Relaxed surfaces of Co2MnAl (Fm-3m)

Miller indices refer to the conventional cell with roughly a = 5.7 Å. A slab's termination, or an adsorbate's site, needn't be the most stable one. Unless it was free, the lattice is the bulk crystal's, which may come from another functional.

A (110) slab (4 Al, 8 Co and 4 Mn atoms, net moment 19 μB), relaxed in RPBE:
16
Lattice="4.0626 0 0 0 5.7453 0 0 0 20.3738" pbc="T T F"
Mn 0 0 7.147
Al 0 2.873 7.108
Co 2.031 1.469 7.182
Co 2.031 4.276 7.182
Al 2.031 0 9.172
Co 0 1.44 9.179
Mn 2.031 2.873 9.151
Co 0 4.305 9.179
Mn 0 0 11.223
Co 2.031 1.432 11.195
Al 0 2.873 11.202
Co 2.031 4.313 11.195
Co 0 1.404 13.192
Mn 2.031 2.873 13.227
Co 0 4.342 13.192
Al 2.031 0 13.266

A (110) slab with H added as an adsorbate (8 Al, 16 Co, 1 H and 8 Mn atoms, net moment 38.6 μB), relaxed in RPBE with the first 16 atoms held:
33
Lattice="4.0626 5.7453 0 -4.0626 5.7453 0 0 0 20.3738" pbc="T T F"
Mn 0 0 5.897
Al 0 2.873 5.858
Co -2.031 4.276 5.932
Co 2.031 4.276 5.932
Mn 0 5.745 5.897
Co -2.031 7.214 5.932
Co 2.031 7.214 5.932
Al 0 8.618 5.858
Co 0 1.44 7.929
Mn -2.031 2.873 7.901
Mn 2.031 2.873 7.901
Co 0 4.305 7.929
Al -2.031 5.745 7.922
Al 2.031 5.745 7.922
Co 0 7.186 7.929
Co 0 10.05 7.929
Al 0 2.873 9.948
Co -2.032 4.307 9.941
Co 2.032 4.307 9.941
Co -2.03 7.184 9.941
Co 2.03 7.184 9.941
Mn 0 0.002 9.968
Mn 0 5.743 9.968
Al 0 8.618 9.966
Co 0 1.388 11.986
Co 0 4.357 11.987
Al -2.031 5.745 11.989
Al 2.031 5.745 11.989
Co 0 7.127 11.956
Mn -2.021 8.618 11.997
Mn 2.021 8.618 11.997
Co 0 10.109 11.956
H 0 2.872 12.845

A (110) slab (8 Al, 16 Co and 8 Mn atoms, net moment 38.1 μB), relaxed in RPBE with the first 16 atoms held:
32
Lattice="4.0626 5.7453 0 -4.0626 5.7453 0 0 0 20.3738" pbc="T T F"
Mn 0 0 5.897
Al 0 2.873 5.858
Co -2.031 4.276 5.932
Co 2.031 4.276 5.932
Mn 0 5.745 5.897
Co -2.031 7.214 5.932
Co 2.031 7.214 5.932
Al 0 8.618 5.858
Co 0 1.44 7.929
Mn -2.031 2.873 7.901
Mn 2.031 2.873 7.901
Co 0 4.305 7.929
Al -2.031 5.745 7.922
Al 2.031 5.745 7.922
Co 0 7.186 7.929
Co 0 10.05 7.929
Co -2.031 4.312 9.944
Co 2.031 4.312 9.944
Co -2.032 7.179 9.944
Co 2.032 7.179 9.944
Mn 0 0 9.973
Al 0 2.873 9.954
Mn 0 5.745 9.973
Al 0 8.618 9.953
Co 0 1.401 11.946
Co 0 4.344 11.946
Co 0 7.146 11.945
Co 0 10.09 11.946
Mn -2.031 2.873 11.978
Mn 2.031 2.873 11.978
Al -2.031 5.745 12.011
Al 2.031 5.745 12.011
